Relaxed surfaces of AgAl5S8 (F-43m)

Miller indices refer to the conventional cell with roughly a = 10.1 Å. A slab's termination, or an adsorbate's site, needn't be the most stable one. Unless it was free, the lattice is the bulk crystal's, which may come from another functional.

A (110) slab (3 Ag, 15 Al and 24 S atoms), relaxed in r2SCAN+rVV10:
42
Lattice="7.1356 0 0 0 10.0913 0 0 0 25.3368" pbc="T T F"
S 0 6.07 7.327
S 0 1.552 7.418
Al 0 3.888 7.921
Ag 3.568 5.341 8.769
Al 0 7.546 9.059
S 1.846 8.97 9.097
S 5.289 8.97 9.097
S 1.79 3.589 9.235
S 5.345 3.589 9.235
Al 1.501 1.206 9.267
Al 5.635 1.206 9.267
S 3.568 1.132 10.734
S 0 1.448 10.93
Al 0 3.788 10.881
Al 3.568 8.733 10.864
S 0 6.204 11.028
S 3.568 6.388 10.987
Al 3.568 2.466 12.668
S 1.699 3.875 12.668
S 5.436 3.875 12.668
Al 1.883 6.371 12.668
Al 5.252 6.371 12.668
S 2.025 8.672 12.668
S 5.11 8.672 12.668
Ag 0 9.828 12.668
S 0 6.204 14.309
S 0 1.448 14.407
S 3.568 6.388 14.35
Al 0 3.788 14.456
Al 3.568 8.733 14.472
S 3.568 1.132 14.603
Al 1.501 1.206 16.07
Al 5.635 1.206 16.07
S 1.79 3.589 16.102
S 5.345 3.589 16.102
S 1.846 8.97 16.24
S 5.289 8.97 16.24
Al 0 7.546 16.278
Ag 3.568 5.341 16.568
Al 0 3.888 17.416
S 0 1.552 17.918
S 0 6.07 18.01

A (110) slab with CO added as an adsorbate (3 Ag, 15 Al, 1 C, 1 O and 24 S atoms), relaxed in r2SCAN+rVV10 with the first 31 atoms held:
44
Lattice="7.1356 0 0 0 10.0913 0 0 0 25.3368" pbc="T T F"
S 0 6.07 6.077
S 0 1.552 6.168
Al 0 3.888 6.671
Ag 3.568 5.341 7.519
Al 0 7.546 7.809
S 1.846 8.97 7.847
S 5.289 8.97 7.847
Al 1.501 1.206 8.017
Al 5.635 1.206 8.017
S 1.79 3.589 7.985
S 5.345 3.589 7.985
S 3.568 1.132 9.484
Al 0 3.788 9.631
Al 3.568 8.733 9.614
S 0 1.448 9.68
S 3.568 6.388 9.737
S 0 6.204 9.778
Al 3.568 2.466 11.418
S 1.699 3.875 11.418
S 5.436 3.875 11.418
Al 1.883 6.371 11.418
Al 5.252 6.371 11.418
S 2.025 8.672 11.418
S 5.11 8.672 11.418
Ag 0 9.828 11.418
S 0 6.204 13.059
S 3.568 6.388 13.1
S 0 1.448 13.157
Al 0 3.788 13.206
Al 3.568 8.733 13.222
S 3.568 1.132 13.353
Al 1.503 1.232 14.818
Al 5.63 1.234 14.816
S 1.806 3.622 14.837
S 5.33 3.625 14.834
Al 7.134 7.564 15.021
S 1.844 8.988 14.991
S 5.29 8.988 14.991
Ag 3.568 5.466 15.42
Al 7.134 3.922 16.141
S 7.133 1.592 16.658
S 7.133 6.094 16.762
C 3.553 6.552 17.168
O 3.544 7.172 18.108

A (110) slab with CO added as an adsorbate (3 Ag, 15 Al, 1 C, 1 O and 24 S atoms), relaxed in r2SCAN+rVV10 with the first 31 atoms held:
44
Lattice="7.1356 0 0 0 10.0913 0 0 0 25.3368" pbc="T T F"
S 0 6.07 6.077
S 0 1.552 6.168
Al 0 3.888 6.671
Ag 3.568 5.341 7.519
Al 0 7.546 7.809
S 1.846 8.97 7.847
S 5.289 8.97 7.847
Al 1.501 1.206 8.017
Al 5.635 1.206 8.017
S 1.79 3.589 7.985
S 5.345 3.589 7.985
S 3.568 1.132 9.484
Al 0 3.788 9.631
Al 3.568 8.733 9.614
S 0 1.448 9.68
S 3.568 6.388 9.737
S 0 6.204 9.778
Al 3.568 2.466 11.418
S 1.699 3.875 11.418
S 5.436 3.875 11.418
Al 1.883 6.371 11.418
Al 5.252 6.371 11.418
S 2.025 8.672 11.418
S 5.11 8.672 11.418
Ag 0 9.828 11.418
S 0 6.204 13.059
S 3.568 6.388 13.1
S 0 1.448 13.157
Al 0 3.788 13.206
Al 3.568 8.733 13.222
S 3.568 1.132 13.353
Al 5.604 1.25 14.765
S 5.244 3.58 14.786
Al 1.549 1.32 14.875
S 1.746 3.73 14.867
Al 7.097 7.604 14.964
S 1.791 8.97 14.97
S 5.25 9.013 15
Ag 4.505 6.049 15.386
Al 7.027 3.888 16.102
C 2.802 1.261 16.596
S 7.02 1.601 16.678
S 6.707 6.112 16.699
O 3.312 1.241 17.601
